Relaxed structures: In0.3125Ga0.6875As/In0.125Ga0.875As0.6875Sb0.3125 on GaAs(001)

Each layer is strained to the substrate's lattice, and an alloy is one quasirandom cell.

A superlattice of the two layers (As42Ga36In12Sb6), relaxed in r2SCAN:
96
Lattice="7.9917 0 0 0 7.9917 0 0 0 35.8446" pbc="T T T"
Ga 3.955 4.041 0.735
In 3.959 7.96 0.693
In 0.031 4.097 0.757
In 0.037 7.875 0.76
As 5.891 4.108 2.211
As 2.088 4.014 2.343
As 5.975 7.877 2.295
As 2.017 7.975 2.424
In 5.985 2.017 3.742
Ga 2.009 2.013 3.794
Ga 2.027 5.978 3.816
Ga 5.956 5.972 3.76
As 4.019 5.988 5.232
As 7.962 5.975 5.178
As 0.076 2.006 5.285
As 3.92 1.999 5.302
Ga 4 4.017 6.67
Ga 7.981 4.024 6.657
Ga 4 7.966 6.665
Ga 7.981 7.955 6.653
As 1.993 4.09 8.032
As 2.002 7.894 8.044
As 5.98 0.004 8.114
As 5.992 3.993 8.101
Ga 2.009 5.982 9.529
Ga 5.981 5.984 9.538
In 2.013 2.006 9.555
Ga 5.975 2.011 9.554
As 0.014 5.994 10.906
As 7.893 1.988 11.026
As 3.981 5.925 10.976
As 4.088 2.082 11.104
Ga 3.998 4.045 12.545
In 0.009 4.028 12.593
In 0.011 7.949 12.606
In 3.993 7.958 12.6
As 2.119 3.994 14.121
As 5.881 4.107 14.07
As 5.996 7.88 14.213
As 2.005 0.011 14.269
Ga 2.054 2.045 15.633
In 5.954 2.038 15.627
Ga 5.962 5.949 15.642
Ga 2.031 5.954 15.6
As 0.011 5.881 16.984
As 0.103 2.114 17.076
As 3.986 5.987 17.084
As 3.909 1.994 17.22
In 0.031 7.967 18.533
Ga 0.024 4.026 18.557
Ga 3.985 4.042 18.557
Ga 3.965 7.936 18.569
As 5.993 4.022 19.965
As 2.012 4.055 19.993
As 5.906 7.959 20.034
As 2.089 7.938 20.111
Ga 2.09 2.04 21.36
Ga 5.925 2.008 21.361
Ga 2.016 5.949 21.547
Ga 5.98 5.974 21.475
As 4.003 2.038 22.839
Sb 0.018 2.006 22.891
As 7.971 5.951 22.938
As 4.022 5.961 22.954
Ga 3.983 0.052 24.256
Ga 4.057 3.948 24.36
Ga 0.04 7.894 24.384
Ga 7.926 4.052 24.483
Sb 5.969 0.096 25.887
As 5.948 3.89 25.881
Sb 2.051 0.012 25.998
Sb 2.045 3.996 25.995
Ga 5.975 2.088 27.546
In 5.871 5.899 27.475
Ga 2.145 5.995 27.603
Ga 2 2.016 27.659
As 7.953 2.098 29.012
As 4.016 2.013 29.067
Sb 0.062 5.93 29.092
As 3.954 5.992 29.184
Ga 4.002 0.022 30.545
Ga 3.983 3.982 30.546
In 7.962 0.127 30.7
Ga 0.002 3.9 30.653
As 2.034 3.955 32.019
As 5.947 3.985 32.016
As 2.143 0.03 32.116
As 5.825 0.009 32.156
Ga 2.15 2.029 33.501
Ga 5.829 2.044 33.497
Ga 5.941 5.949 33.515
Ga 2.034 5.957 33.454
As 0.019 5.986 34.822
Sb 7.988 1.99 34.897
As 3.956 5.884 34.973
As 3.986 2.117 35.079
